Relaxed structures: P63/mmc Ti2AlC(0001) on Fd-3m C(100)

5 cells of Ti2AlC(0001) on 6 of C(100), with [1-100] along [011]; the film is strained by −1.1% and −4.8% in the plane and +1.6% along its normal. The learned potential PET-MAD placed the film on the substrate, for up to three pairs of terminations. DFT then relaxed up to 6 Å on each side of the interface, with the rest of the substrate held and the rest of the film rigid, and the same atoms of each slab alone.

The interface (10 Al, 106 C, 12 H and 20 Ti atoms), relaxed in r2SCAN+rVV10:
148
Lattice="-5.0329 0 0 -2.5165 -7.5494 0 0 0 40.96" pbc="T T F"
H -5.279 -6.29 6.71
H -2.762 -6.29 6.71
H -5.279 -3.773 6.71
H -2.762 -3.773 6.71
H -5.279 -1.257 6.71
H -2.762 -1.257 6.71
H -6.395 -6.294 7.475
H -3.878 -6.294 7.475
H -3.878 -3.777 7.475
H -1.362 -3.777 7.475
H -3.878 -1.261 7.475
H -1.362 -1.261 7.475
C -4.884 -6.29 7.727
C -2.368 -6.29 7.727
C -4.884 -3.774 7.727
C -2.368 -3.774 7.727
C -4.884 -1.257 7.727
C -2.368 -1.257 7.727
C -5.038 -5.032 8.562
C -2.522 -5.032 8.562
C -5.038 -2.516 8.562
C -2.522 -2.516 8.562
C -2.522 0.001 8.562
C -0.005 0.001 8.562
C -6.293 -5.032 9.461
C -3.776 -5.032 9.461
C -3.776 -2.516 9.461
C -1.26 -2.516 9.461
C -3.776 0 9.461
C -1.26 0 9.461
C -6.291 -6.291 10.345
C -3.774 -6.291 10.345
C -6.291 -3.775 10.345
C -3.774 -3.775 10.345
C -3.774 -1.258 10.345
C -1.258 -1.258 10.345
C -5.033 -6.291 11.232
C -2.517 -6.291 11.232
C -5.033 -3.775 11.232
C -2.517 -3.775 11.232
C -5.033 -1.259 11.232
C -2.517 -1.259 11.232
C -5.033 -5.033 12.118
C -2.517 -5.033 12.118
C -5.033 -2.517 12.118
C -2.517 -2.517 12.118
C -2.517 0 12.118
C 0 0 12.118
C -6.291 -5.033 13.008
C -3.775 -5.033 13.008
C -3.775 -2.517 13.008
C -1.258 -2.517 13.008
C -3.775 0 13.008
C -1.258 0 13.008
C -6.291 -6.291 13.898
C -3.775 -6.291 13.898
C -3.775 -3.775 13.898
C -1.258 -3.775 13.898
C -3.775 -1.258 13.898
C -1.258 -1.258 13.898
C -5.033 -6.291 14.787
C -2.517 -6.291 14.787
C -5.033 -3.775 14.787
C -2.517 -3.775 14.787
C -5.033 -1.258 14.787
C -2.517 -1.258 14.787
C -5.033 -5.033 15.677
C -2.517 -5.033 15.677
C -5.033 -2.517 15.677
C -2.517 -2.517 15.677
C -2.517 0 15.677
C 0 0 15.677
C -6.291 -5.033 16.567
C -3.775 -5.033 16.567
C -3.775 -2.517 16.567
C -1.258 -2.517 16.567
C -3.775 0 16.567
C -1.258 0 16.567
C -6.29 -6.293 17.457
C -3.776 -6.293 17.455
C -3.769 -3.774 17.457
C -1.26 -3.774 17.455
C -3.766 -1.259 17.458
C -1.266 -1.258 17.457
C -2.518 -6.272 18.332
C -5.032 -3.792 18.332
C -5.036 -1.258 18.31
C -5.031 -6.31 18.358
C -2.513 -3.75 18.361
C -2.514 -1.253 18.388
C -2.521 -7.539 19.17
C -5.032 -5.082 19.229
C -2.514 -4.982 19.224
C -5.032 -2.528 19.172
C -2.515 -2.5 19.298
C -2.516 -0.007 19.303
C -6.369 -7.543 20.134
C -6.291 -5.035 20.142
C -3.767 -5.021 20.142
C -3.844 -2.515 20.138
C -1.186 -2.525 20.15
C -3.701 -7.538 20.155
C -6.555 -6.295 20.979
C -3.499 -6.263 20.995
C -6.044 -3.796 20.991
C -4.01 -3.764 20.979
C -4.149 -1.253 20.979
C -0.877 -1.26 21.003
Ti -2.573 -7.361 22.696
Ti -5.117 -5.833 22.709
Ti -2.594 -4.338 22.71
Ti -5.098 -2.814 22.714
Ti -2.6 -1.312 22.723
C -4.278 -7.354 23.856
C -6.798 -5.846 23.921
C -4.279 -4.333 23.909
C -1.766 -2.826 23.876
C -4.278 -1.314 23.958
Ti -5.952 -7.348 25.071
Ti -3.456 -5.848 25.069
Ti -5.963 -4.329 25.074
Ti -3.443 -2.828 25.08
Ti -0.943 -1.314 25.079
Al -2.638 -7.357 27.364
Al -5.155 -5.847 27.364
Al -2.638 -4.337 27.364
Al -5.155 -2.828 27.364
Al -2.638 -1.318 27.364
Ti -5.982 -7.356 29.639
Ti -3.466 -5.846 29.639
Ti -5.982 -4.337 29.639
Ti -3.466 -2.827 29.639
Ti -0.949 -1.317 29.639
C -4.296 -7.356 30.811
C -6.812 -5.846 30.811
C -4.296 -4.337 30.811
C -1.78 -2.827 30.811
C -4.296 -1.317 30.811
Ti -2.611 -7.356 31.994
Ti -5.127 -5.846 31.994
Ti -2.611 -4.337 31.994
Ti -5.127 -2.827 31.994
Ti -2.611 -1.317 31.994
Al -5.943 -7.352 34.257
Al -3.427 -5.842 34.257
Al -5.943 -4.332 34.257
Al -3.427 -2.823 34.257
Al -0.91 -1.313 34.257

The strained slab of P63/mmc Ti2AlC(0001) alone (10 Al, 10 C and 20 Ti atoms), relaxed in r2SCAN+rVV10:
40
Lattice="-5.0329 0 0 -2.5165 -7.5494 0 0 0 25.6" pbc="T T F"
Ti -5.127 -6.169 7.015
Ti -2.61 -4.659 7.015
Ti -5.127 -3.149 7.015
Ti -2.61 -1.639 7.015
Ti -0.094 -0.13 7.015
C -6.812 -6.167 8.178
C -4.295 -4.657 8.178
C -1.779 -3.147 8.178
C -4.295 -1.637 8.178
C -1.779 -0.127 8.178
Ti -3.464 -6.167 9.365
Ti -5.981 -4.657 9.365
Ti -3.464 -3.147 9.365
Ti -0.948 -1.638 9.365
Ti -3.464 -0.128 9.365
Al -5.171 -6.164 11.669
Al -2.655 -4.654 11.669
Al -5.171 -3.144 11.669
Al -2.655 -1.634 11.669
Al -0.138 -0.124 11.669
Ti -3.482 -6.163 13.943
Ti -5.998 -4.653 13.943
Ti -3.482 -3.143 13.943
Ti -0.965 -1.633 13.943
Ti -3.482 -0.123 13.943
C -6.829 -6.163 15.116
C -4.312 -4.653 15.116
C -1.796 -3.143 15.116
C -4.312 -1.633 15.116
C -1.796 -0.124 15.116
Ti -5.144 -6.163 16.298
Ti -2.627 -4.653 16.298
Ti -5.144 -3.143 16.298
Ti -2.627 -1.633 16.298
Ti -0.111 -0.123 16.298
Al -3.443 -6.159 18.562
Al -5.959 -4.649 18.562
Al -3.443 -3.139 18.562
Al -0.926 -1.629 18.562
Al -3.443 -0.119 18.562
